Relaxed structures from a DFT study of these cases:
- a Ga dangling bond (backed by two As and one O) with added H near the interface of Al2O3 on cation-terminated In0.5Ga0.5As(001)
- a Ga dangling bond (backed by two As and one O) near the interface of Al2O3 on cation-terminated In0.5Ga0.5As(001)

They can include metastable forms and reference structures, such as a clean host or a free molecule. Learned potentials proposed many of the starting structures, and made any amorphous part.

A periodic cell (Al58As48Ga28H3In28O98, charge -1), relaxed in r2SCAN:
263
Lattice="11.849 0 0 0 11.7451 0 0.4268 0.5867 31.418" pbc="T T T"
In 6.535 5.635 0.026
In 0.48 0.11 0.077
Ga 9.102 3.133 0.099
O 7.891 10.597 0.132
Ga 2.681 3.313 0.24
In 11.437 6.611 0.276
In 6.146 0.066 0.46
Ga 2.925 9.17 0.867
Ga 8.987 9.278 0.857
As 4.399 4.739 1.512
As 7.665 1.813 1.66
As 10.269 4.71 1.656
As 7.549 7.471 1.748
As 1.704 1.676 1.824
As 1.561 7.467 1.829
As 10.565 10.777 1.888
As 4.442 10.631 2.009
In 0.069 3.223 3.123
In 5.941 3.272 3.087
Ga 9.041 0.365 3.233
Ga 3.121 6.078 3.191
Ga 8.9 6.077 3.248
In 6.022 8.968 3.295
In 0.099 9.114 3.328
Ga 3.029 0.357 3.396
As 1.706 4.636 4.634
As 7.658 10.543 4.631
As 4.487 1.797 4.723
As 10.337 1.839 4.708
As 7.541 4.632 4.692
As 4.358 7.583 4.721
As 10.313 7.57 4.678
As 1.706 10.56 4.782
In 0.117 6.131 6.13
Ga 8.976 9.071 6.146
In 6.072 0.256 6.157
In 11.911 0.313 6.178
Ga 3.061 3.22 6.162
Ga 8.948 3.224 6.181
In 5.992 6.129 6.185
Ga 3.05 9.085 6.203
As 1.7 1.748 7.636
As 7.629 1.745 7.647
As 4.391 4.672 7.64
As 10.345 4.678 7.611
As 1.669 7.634 7.619
As 7.605 7.621 7.627
As 4.449 10.531 7.616
As 10.326 10.544 7.617
Ga 3.046 0.217 9.075
Ga 8.986 0.268 9.107
In 5.989 3.204 9.133
In 11.912 3.187 9.11
Ga 8.992 6.147 9.086
Ga 3.021 6.161 9.082
In 6.008 9.072 9.136
In 11.908 9.078 9.107
As 4.444 1.62 10.514
As 1.594 4.766 10.512
As 10.362 1.697 10.603
As 7.638 4.694 10.555
As 4.411 7.579 10.578
As 10.342 7.588 10.585
As 7.633 10.533 10.578
As 1.64 10.558 10.561
H 4.562 4.555 10.678
Ga 3.506 3.664 11.559
Ga 9.009 3.238 12.006
Ga 3.012 9.058 11.964
Ga 8.982 9.054 12.037
In 6.059 0.269 12.051
In 6.031 6.125 12.088
In 11.925 6.151 12.121
In 0.17 0.33 12.156
As 1.816 1.971 13.349
As 4.381 10.508 13.386
As 7.633 1.82 13.488
As 10.341 10.51 13.487
As 10.372 4.621 13.573
As 4.443 4.701 13.608
As 7.67 7.595 13.57
As 1.676 7.656 13.561
Ga 3.018 0.337 14.692
Ga 9.003 0.298 14.883
In 5.992 9.133 14.892
In 12.007 3.134 15.032
In 5.986 3.179 15.05
Ga 3.043 6.145 14.987
Ga 9.03 6.073 15.059
In 11.813 9.013 15.065
As 1.622 10.721 16.2
As 4.483 1.454 16.332
As 7.467 10.77 16.298
As 4.504 7.584 16.408
As 10.382 1.591 16.486
As 7.672 4.547 16.541
As 1.746 4.702 16.49
As 10.388 7.45 16.682
Ga 2.905 9.082 17.41
Ga 8.765 9.124 17.49
Ga 3.077 2.922 17.617
In 6.431 6.448 17.788
In 0.433 0.492 18.005
Ga 8.903 2.827 17.999
O 1.54 8.012 18.157
In 6.091 0.408 18.258
In 0.498 6.195 18.288
O 7.393 8.168 18.392
O 1.635 2.127 18.588
O 7.863 1.507 18.924
O 4.347 3.341 18.944
H 9.673 3.69 19.036
O 2.815 10.044 19.098
O 8.761 10.175 19.124
O 3.388 6.033 19.514
O 4.356 0.711 19.608
Al 1.368 8.996 19.588
O 5.736 10.249 19.677
O 0.75 4.637 19.769
Al 4.6 4.85 19.779
O 6.091 5.841 19.793
Al 7.233 9.307 19.752
O 11.516 9.345 19.838
O 11.682 11.77 19.95
Al 1.176 2.968 20.065
Al 10.211 10.652 20.118
Al 4.059 10.797 20.142
O 11.818 6.976 20.483
Al 4.398 2.26 20.566
Al 8.041 1.487 20.738
O 11.497 2.51 20.826
O 6.302 2.217 20.9
Al 3.126 6.828 20.995
O 2.291 8.334 20.952
O 9.605 0.505 21.113
O 2.624 2.941 21.089
Al 0.492 5.526 21.248
O 7.225 8.223 21.196
Al 11.034 8.355 21.339
O 4.781 4.039 21.372
Al 6.227 6.726 21.355
O 9.62 9.564 21.421
O 8.596 3.109 21.502
Al 11.458 0.847 21.615
O 3.225 10.632 21.808
Al 10.326 3.293 21.941
Al 6.738 3.703 21.904
O 7.375 11.937 21.915
O 2.157 5.675 21.999
O 4.581 6.943 21.987
O 4.333 1.222 22.174
O 10.99 4.919 22.232
O 1.277 0.93 22.386
Al 3.102 4.087 22.43
O 6.958 5.452 22.358
O 9.921 7.405 22.473
Al 8.521 8.568 22.493
O 0.366 9.063 22.526
Al 2.185 9.262 22.471
Al 6.016 1.105 22.598
Al 9.011 11.499 22.797
Al 2.906 12.124 22.813
O 10.894 11.456 23.03
O 11.039 2.339 23.261
O 6.551 2.711 23.357
Al 10.309 6.036 23.483
O 1.636 3.752 23.606
O 2.909 8.108 23.637
O 4.188 4.757 23.697
O 8.575 9.976 23.672
Al 1.063 2.068 23.787
Al 3.834 6.566 23.795
O 7.631 7.697 23.833
Al 11.833 10.235 23.819
O 8.865 1.171 23.947
Al 7.302 5.997 24.043
O 1.815 10.338 24.078
O 8.98 5.184 24.241
O 6.196 0.468 24.37
O 2.825 1.292 24.358
O 11.78 6.366 24.439
Al 7.359 1.783 24.594
Al 1.21 5.11 24.725
O 5.305 6.815 24.732
Al 10.339 1.68 24.897
Al 8.198 8.946 25.095
Al 2.424 8.984 25.1
O 12.118 1.449 25.233
Al 5.066 4.656 25.24
O 6.826 4.794 25.25
O 11.044 9.559 25.237
O 2.655 5.945 25.252
O 6.375 9.549 25.39
O 9.496 7.57 25.558
Al 8.56 4.144 25.711
Al 11.425 7.771 25.705
O 10.26 3.358 25.788
Al 6.103 11.232 25.846
Al 3.72 1.464 25.88
Al 5.418 8.162 25.892
O 4.654 3.028 25.963
O 7.852 2.522 26.063
O 1.266 8.314 26.217
O 3.75 8.757 26.221
O 9.772 0.499 26.273
O 1.058 4.302 26.308
O 4.597 11.803 26.536
O 8.61 9.704 26.694
Al 10.306 10.507 26.697
Al 0.768 1.045 26.839
O 4.555 5.361 26.903
Al 2.643 5.105 27.017
O 2.421 1.488 27.122
Al 11.444 3.661 27.092
O 11.162 6.563 27.052
Al 9.397 6.651 27.057
O 6.589 7.474 27.082
O 12.122 11.171 27.064
O 6.972 12.05 27.203
O 8.741 5.043 27.257
Al 8.482 1.28 27.368
Al 2.622 8.092 27.6
Al 4.881 3.661 27.734
O 11.573 2.062 27.869
O 1.939 6.449 27.984
Al 7.644 8.84 28.032
Al 5.618 6.332 28.129
O 3.127 3.808 28.205
O 10.838 9.449 28.208
O 4.183 7.556 28.413
O 6.065 9.71 28.436
Al 5.439 12.098 28.354
O 4.938 2.087 28.464
O 8.8 2.666 28.533
O 6.284 4.615 28.477
Al 12.128 6.202 28.451
O 8.878 7.465 28.466
Al 12.232 10.407 28.619
Al 8.028 4.22 28.724
O 11.768 4.49 28.687
O 1.979 9.519 28.692
Al 3.105 1.951 28.759
O 9.261 12.051 28.822
O 3.733 11.896 29.144
Al 10.597 1.392 29.235
Al 5.209 8.564 29.434
Al 10.004 8.475 29.46
O 8.449 9.505 29.514
O 6.206 7.116 29.745
O 11.449 7.184 29.678
O 11.776 11.759 29.724
Al 3.042 10.471 29.768
Al 8.096 11.163 29.792
O 6.537 12.025 29.831
O 1.735 2.124 29.91
Al 0.655 3.531 30.023
O 8.34 4.751 30.434
O 10.908 2.669 30.565
O 4.195 9.378 30.589
H 4.136 3.247 30.678
O 1.509 4.651 31.059
O 10.466 8.815 31.177
O 2.153 10.776 31.251

A periodic cell (Al58As48Ga28H3In28O98, charge -1), relaxed in r2SCAN:
263
Lattice="11.849 0 0 0 11.7451 0 0.4268 0.5867 31.418" pbc="T T T"
In 6.535 5.634 0.028
In 0.474 0.103 0.08
Ga 9.103 3.133 0.1
O 7.892 10.593 0.137
Ga 2.682 3.309 0.251
In 11.43 6.603 0.28
In 6.143 0.058 0.464
Ga 2.923 9.164 0.865
Ga 8.987 9.274 0.865
As 4.402 4.738 1.518
As 7.669 1.806 1.653
As 10.266 4.705 1.664
As 1.692 1.668 1.827
As 1.561 7.458 1.822
As 7.549 7.464 1.754
As 10.569 10.765 1.901
As 4.438 10.621 2.011
In 0.061 3.213 3.136
In 5.958 3.27 3.082
Ga 9.04 0.363 3.234
Ga 3.115 6.078 3.194
Ga 8.899 6.073 3.261
In 6.018 8.958 3.299
In 0.1 9.089 3.336
Ga 3.015 0.343 3.396
As 1.698 4.641 4.631
As 7.661 10.533 4.626
As 4.487 1.793 4.692
As 10.314 1.842 4.723
As 7.55 4.623 4.708
As 4.352 7.581 4.733
As 10.32 7.55 4.698
As 1.702 10.535 4.791
In 6.039 0.231 6.124
Ga 3.065 3.216 6.126
Ga 8.983 9.069 6.147
In 11.893 0.3 6.158
Ga 8.969 3.252 6.233
In 5.996 6.128 6.183
In 11.925 6.066 6.172
Ga 3.049 9.075 6.236
As 1.721 1.733 7.557
As 7.575 1.73 7.619
As 4.389 4.665 7.639
As 1.658 7.587 7.625
As 7.617 7.609 7.62
As 4.445 10.545 7.639
As 10.312 10.552 7.631
As 10.422 4.577 7.726
Ga 3.025 0.273 9.092
Ga 8.899 0.255 9.094
In 5.99 3.196 9.115
Ga 3.04 6.149 9.092
Ga 9.016 6.117 9.053
In 6.011 9.057 9.112
In 11.899 9.052 9.095
In 0.247 2.994 9.314
H 1.278 1.687 10.533
As 7.586 4.725 10.542
As 1.695 10.479 10.524
As 4.382 1.746 10.575
As 10.162 1.74 10.576
As 1.682 4.763 10.595
As 4.428 7.565 10.572
As 10.313 7.592 10.58
As 7.588 10.523 10.584
In 0.283 0.509 11.827
In 6.033 0.316 12.024
Ga 3.024 3.254 12.013
Ga 8.895 3.252 12.017
Ga 3.01 9.008 11.971
In 6.057 6.173 12.086
In 11.921 6.172 12.095
Ga 9.003 9.101 12.052
As 4.385 10.506 13.355
As 10.429 10.611 13.375
As 7.599 1.816 13.519
As 10.34 4.64 13.538
As 4.432 4.679 13.504
As 1.698 1.868 13.561
As 7.676 7.622 13.575
As 1.661 7.656 13.572
Ga 3.08 12.015 14.766
Ga 9.032 12.021 14.83
Ga 3.059 6.135 14.936
In 5.996 9.158 14.889
In 5.963 3.212 15.032
In 11.77 9.06 15.006
In 11.916 3.239 15.122
Ga 9.025 6.085 15.056
As 1.603 10.706 16.211
As 4.503 1.477 16.349
As 7.488 10.784 16.285
As 4.505 7.582 16.381
As 10.359 1.584 16.488
As 7.658 4.558 16.534
As 1.771 4.729 16.495
As 10.394 7.471 16.659
Ga 2.901 9.066 17.403
Ga 8.766 9.129 17.483
Ga 3.072 2.925 17.623
In 6.425 6.461 17.785
In 0.426 0.504 18.003
Ga 8.889 2.831 17.996
O 1.541 8.012 18.165
In 6.103 0.407 18.262
In 0.485 6.21 18.29
O 7.394 8.176 18.389
O 1.629 2.135 18.587
O 7.865 1.51 18.929
O 4.346 3.346 18.943
H 9.664 3.703 19.023
O 2.83 10.038 19.092
O 8.766 10.179 19.119
O 3.393 6.038 19.512
O 4.357 0.715 19.606
Al 1.376 9.005 19.589
O 5.746 10.259 19.674
O 0.747 4.643 19.762
Al 4.602 4.854 19.779
O 6.093 5.846 19.79
Al 7.241 9.312 19.752
O 11.525 9.354 19.842
O 11.68 11.78 19.947
Al 1.173 2.975 20.065
Al 10.214 10.656 20.118
Al 4.065 10.801 20.139
O 11.809 6.977 20.477
Al 4.399 2.263 20.567
Al 8.042 1.491 20.743
O 11.495 2.517 20.825
O 6.302 2.221 20.901
Al 3.126 6.83 20.994
O 2.29 8.336 20.953
O 9.605 0.508 21.115
O 2.623 2.945 21.086
Al 0.489 5.53 21.245
O 7.226 8.226 21.194
Al 11.035 8.359 21.339
O 4.781 4.043 21.371
Al 6.228 6.729 21.354
O 9.62 9.564 21.416
O 8.596 3.113 21.504
Al 11.457 0.853 21.618
O 3.226 10.633 21.804
Al 10.326 3.298 21.944
Al 6.738 3.706 21.907
O 7.375 11.94 21.917
O 2.155 5.676 21.994
O 4.581 6.945 21.986
O 4.333 1.225 22.174
O 10.99 4.923 22.233
O 1.278 0.934 22.385
Al 3.101 4.091 22.429
O 6.958 5.456 22.358
O 9.924 7.409 22.474
Al 8.523 8.57 22.493
O 0.368 9.064 22.528
Al 2.187 9.263 22.472
Al 6.015 1.107 22.6
Al 9.012 11.502 22.799
Al 2.906 12.125 22.812
O 10.895 11.456 23.029
O 11.04 2.338 23.259
O 6.551 2.713 23.359
Al 10.308 6.041 23.487
O 1.637 3.754 23.606
O 2.911 8.11 23.636
O 4.189 4.759 23.696
O 8.577 9.978 23.67
Al 1.066 2.069 23.788
Al 3.837 6.568 23.798
O 7.634 7.699 23.832
Al 11.834 10.236 23.819
O 8.866 1.174 23.948
Al 7.298 6.001 24.046
O 1.817 10.34 24.076
O 8.979 5.187 24.241
O 6.196 0.47 24.37
O 2.825 1.292 24.357
O 11.782 6.367 24.44
Al 7.36 1.785 24.596
Al 1.212 5.112 24.726
O 5.311 6.819 24.729
Al 10.34 1.682 24.899
Al 8.201 8.948 25.095
Al 2.426 8.986 25.1
O 12.12 1.449 25.233
Al 5.066 4.649 25.24
O 6.826 4.793 25.249
O 11.045 9.56 25.237
O 2.658 5.947 25.251
O 6.377 9.55 25.389
O 9.499 7.57 25.557
Al 8.562 4.146 25.711
Al 11.427 7.772 25.706
O 10.262 3.36 25.787
Al 6.104 11.232 25.846
Al 3.72 1.461 25.881
Al 5.421 8.164 25.893
O 4.656 3.025 25.962
O 7.854 2.524 26.064
O 1.269 8.315 26.216
O 3.752 8.758 26.22
O 9.773 0.499 26.273
O 1.061 4.303 26.308
O 4.597 11.801 26.535
O 8.612 9.704 26.693
Al 10.308 10.508 26.699
Al 0.768 1.045 26.84
O 4.557 5.359 26.901
Al 2.646 5.105 27.019
O 2.422 1.488 27.123
Al 11.446 3.662 27.093
O 11.164 6.563 27.053
Al 9.399 6.652 27.058
O 6.592 7.473 27.08
O 12.123 11.171 27.065
O 6.972 12.051 27.202
O 8.742 5.044 27.256
Al 8.483 1.28 27.369
Al 2.623 8.093 27.6
Al 4.883 3.659 27.735
O 11.572 2.062 27.868
O 1.94 6.449 27.983
Al 7.645 8.84 28.032
Al 5.621 6.331 28.128
O 3.13 3.808 28.206
O 10.839 9.448 28.209
O 4.186 7.554 28.41
O 6.064 9.709 28.432
Al 5.441 12.095 28.356
O 4.939 2.085 28.464
O 8.804 2.666 28.533
O 6.286 4.614 28.475
Al 12.13 6.202 28.453
O 8.879 7.466 28.465
Al 12.233 10.407 28.621
Al 8.03 4.22 28.724
O 11.773 4.489 28.688
O 1.981 9.519 28.69
Al 3.106 1.949 28.761
O 9.261 12.051 28.822
O 3.734 11.895 29.144
Al 10.597 1.394 29.235
Al 5.21 8.562 29.432
Al 10.004 8.475 29.462
O 8.449 9.506 29.514
O 6.208 7.115 29.743
O 11.449 7.184 29.679
O 11.773 11.759 29.724
Al 3.043 10.47 29.767
Al 8.099 11.163 29.797
O 6.539 12.022 29.832
O 1.735 2.12 29.909
Al 0.659 3.529 30.025
O 8.342 4.751 30.434
O 10.909 2.67 30.565
O 4.196 9.375 30.586
H 4.133 3.237 30.687
O 1.512 4.647 31.062
O 10.463 8.811 31.18
O 2.152 10.773 31.248

A periodic cell (Al58As48Ga28H3In28O98, charge -1), relaxed in r2SCAN:
263
Lattice="11.849 0 0 0 11.7451 0 0.4268 0.5867 31.418" pbc="T T T"
In 6.54 5.649 0.027
In 0.482 0.116 0.08
Ga 9.101 3.141 0.098
O 7.895 10.606 0.135
Ga 2.681 3.319 0.252
In 11.438 6.622 0.28
In 6.152 0.08 0.461
Ga 2.928 9.179 0.866
Ga 8.989 9.287 0.864
As 4.405 4.755 1.51
As 7.669 1.825 1.664
As 10.265 4.722 1.654
As 1.695 1.684 1.835
As 1.564 7.481 1.831
As 7.547 7.486 1.759
As 10.566 10.79 1.892
As 4.442 10.647 2.003
In 0.051 3.232 3.13
In 5.947 3.292 3.09
Ga 9.044 0.378 3.243
Ga 3.132 6.097 3.188
Ga 8.902 6.086 3.252
In 6.023 8.999 3.302
In 0.104 9.13 3.331
Ga 3.031 0.363 3.401
As 1.71 4.648 4.609
As 7.656 10.571 4.647
As 4.495 1.806 4.714
As 10.321 1.856 4.731
As 7.557 4.636 4.703
As 4.361 7.61 4.725
As 10.315 7.587 4.676
As 1.71 10.566 4.795
Ga 3.059 3.229 6.132
In 0.136 6.147 6.104
Ga 8.978 9.089 6.146
In 6.1 0.316 6.183
In 11.913 0.33 6.176
Ga 8.918 3.21 6.237
In 6.014 6.158 6.168
Ga 3.051 9.093 6.231
As 1.71 1.77 7.626
As 4.377 4.708 7.581
As 10.389 4.688 7.589
As 1.664 7.624 7.641
As 7.625 7.631 7.634
As 4.458 10.575 7.613
As 10.316 10.577 7.615
As 7.53 1.841 7.756
Ga 3.064 0.267 9.079
Ga 8.954 0.313 9.082
In 11.956 3.227 9.116
Ga 3.068 6.161 9.093
Ga 9.077 6.172 9.062
In 6.028 9.116 9.115
In 11.912 9.111 9.088
In 5.851 3.432 9.324
As 7.819 4.695 10.543
As 4.39 7.665 10.544
As 1.66 10.576 10.542
As 4.395 1.681 10.593
As 10.389 1.705 10.573
As 1.702 4.712 10.57
H 4.859 4.712 10.579
As 10.378 7.618 10.584
As 7.652 10.546 10.578
In 5.867 5.921 11.829
In 6.073 0.289 12.035
Ga 3.059 3.224 12.007
Ga 9.091 3.228 12.018
Ga 3.006 9.091 11.97
In 11.937 0.24 12.088
In 11.965 6.147 12.082
Ga 8.929 8.994 12.05
As 4.412 10.51 13.38
As 1.653 1.815 13.494
As 7.656 1.833 13.477
As 7.553 7.466 13.46
As 10.296 10.466 13.493
As 4.386 4.635 13.564
As 10.402 4.653 13.575
As 1.685 7.661 13.553
Ga 3.079 0.276 14.75
In 6.023 9.079 14.845
Ga 8.987 0.29 14.878
In 5.995 3.195 15.023
Ga 3.052 6.135 14.962
Ga 8.988 6.099 15.01
In 11.95 3.212 15.125
In 11.808 8.996 15.056
As 1.614 10.701 16.208
As 4.504 1.474 16.337
As 7.451 10.748 16.28
As 4.51 7.573 16.39
As 10.368 1.574 16.497
As 7.674 4.55 16.526
As 1.767 4.721 16.511
As 10.367 7.442 16.662
Ga 2.906 9.058 17.406
Ga 8.761 9.122 17.484
Ga 3.08 2.922 17.624
In 6.431 6.444 17.785
In 0.435 0.49 18.009
Ga 8.887 2.824 17.996
O 1.535 8.003 18.157
In 6.093 0.39 18.258
In 0.466 6.201 18.293
O 7.393 8.164 18.392
O 1.635 2.128 18.587
O 7.856 1.499 18.922
O 4.351 3.338 18.946
H 9.658 3.691 19.029
O 2.825 10.03 19.091
O 8.761 10.175 19.117
O 3.397 6.032 19.512
O 4.354 0.706 19.605
Al 1.371 8.993 19.585
O 5.74 10.248 19.676
O 0.747 4.636 19.766
Al 4.605 4.847 19.781
O 6.097 5.836 19.792
Al 7.238 9.304 19.751
O 11.52 9.345 19.836
O 11.683 11.769 19.95
Al 1.175 2.968 20.065
Al 10.21 10.651 20.116
Al 4.06 10.793 20.14
O 11.808 6.971 20.477
Al 4.399 2.255 20.567
Al 8.038 1.485 20.738
O 11.495 2.509 20.824
O 6.301 2.216 20.901
Al 3.127 6.824 20.992
O 2.287 8.328 20.95
O 9.603 0.503 21.11
O 2.624 2.94 21.087
Al 0.49 5.525 21.247
O 7.225 8.221 21.195
Al 11.032 8.354 21.337
O 4.781 4.037 21.374
Al 6.228 6.724 21.354
O 9.618 9.559 21.414
O 8.595 3.107 21.501
Al 11.457 0.847 21.616
O 3.222 10.628 21.802
Al 10.325 3.293 21.941
Al 6.739 3.702 21.905
O 7.374 11.936 21.917
O 2.156 5.673 21.994
O 4.581 6.943 21.985
O 4.333 1.216 22.174
O 10.989 4.918 22.233
O 1.277 0.93 22.385
Al 3.102 4.087 22.43
O 6.958 5.452 22.359
O 9.922 7.404 22.473
Al 8.521 8.567 22.493
O 0.365 9.061 22.525
Al 2.184 9.258 22.468
Al 6.015 1.104 22.601
Al 9.011 11.501 22.797
Al 2.904 12.119 22.814
O 10.894 11.453 23.025
O 11.04 2.337 23.259
O 6.55 2.71 23.358
Al 10.308 6.037 23.485
O 1.637 3.753 23.606
O 2.909 8.108 23.634
O 4.188 4.758 23.696
O 8.578 9.976 23.669
Al 1.065 2.067 23.787
Al 3.835 6.567 23.797
O 7.633 7.699 23.833
Al 11.833 10.234 23.817
O 8.867 1.173 23.947
Al 7.298 6 24.045
O 1.816 10.339 24.072
O 8.978 5.186 24.242
O 6.198 0.469 24.371
O 2.825 1.291 24.358
O 11.78 6.366 24.44
Al 7.361 1.784 24.596
Al 1.211 5.111 24.726
O 5.309 6.82 24.729
Al 10.34 1.685 24.899
Al 8.2 8.949 25.094
Al 2.426 8.986 25.097
O 12.119 1.451 25.233
Al 5.065 4.652 25.241
O 11.045 9.562 25.236
O 6.825 4.795 25.25
O 2.656 5.948 25.25
O 6.377 9.552 25.388
O 9.498 7.572 25.557
Al 8.561 4.148 25.712
Al 11.426 7.773 25.705
O 10.262 3.363 25.788
Al 6.104 11.234 25.849
Al 3.72 1.464 25.881
Al 5.42 8.166 25.89
O 4.654 3.029 25.964
O 7.855 2.526 26.061
O 1.268 8.317 26.215
O 3.751 8.76 26.218
O 9.773 0.503 26.274
O 1.061 4.305 26.308
O 4.598 11.805 26.537
O 8.612 9.708 26.692
Al 10.308 10.511 26.698
Al 0.768 1.049 26.84
O 4.556 5.364 26.901
Al 2.644 5.109 27.019
O 2.421 1.492 27.123
Al 11.445 3.667 27.094
O 11.163 6.567 27.054
Al 9.398 6.656 27.059
O 6.591 7.478 27.079
O 12.123 11.175 27.064
O 6.973 12.055 27.203
O 8.74 5.049 27.256
Al 8.483 1.286 27.371
Al 2.623 8.097 27.599
Al 4.881 3.665 27.736
O 11.573 2.067 27.869
O 1.94 6.454 27.983
Al 7.644 8.846 28.032
Al 5.619 6.338 28.128
O 3.129 3.812 28.207
O 10.838 9.455 28.209
O 4.185 7.561 28.411
O 6.064 9.717 28.431
Al 5.441 12.101 28.356
O 4.939 2.091 28.465
O 8.796 2.672 28.534
O 6.283 4.621 28.477
Al 12.13 6.208 28.454
O 8.879 7.472 28.466
Al 12.233 10.412 28.62
Al 8.027 4.228 28.725
O 11.772 4.496 28.689
O 1.981 9.524 28.69
Al 3.106 1.955 28.76
O 9.263 12.058 28.824
O 3.734 11.901 29.144
Al 10.602 1.396 29.238
Al 5.21 8.57 29.431
Al 10.004 8.482 29.463
O 8.448 9.512 29.514
O 6.209 7.124 29.742
O 11.451 7.193 29.68
O 11.779 11.764 29.725
Al 3.042 10.476 29.767
Al 8.099 11.17 29.796
O 6.54 12.03 29.832
O 1.736 2.129 29.911
Al 0.658 3.537 30.026
O 8.341 4.761 30.433
O 10.909 2.676 30.565
O 4.196 9.383 30.586
H 4.135 3.246 30.692
O 1.512 4.657 31.061
O 10.465 8.824 31.179
O 2.153 10.782 31.249
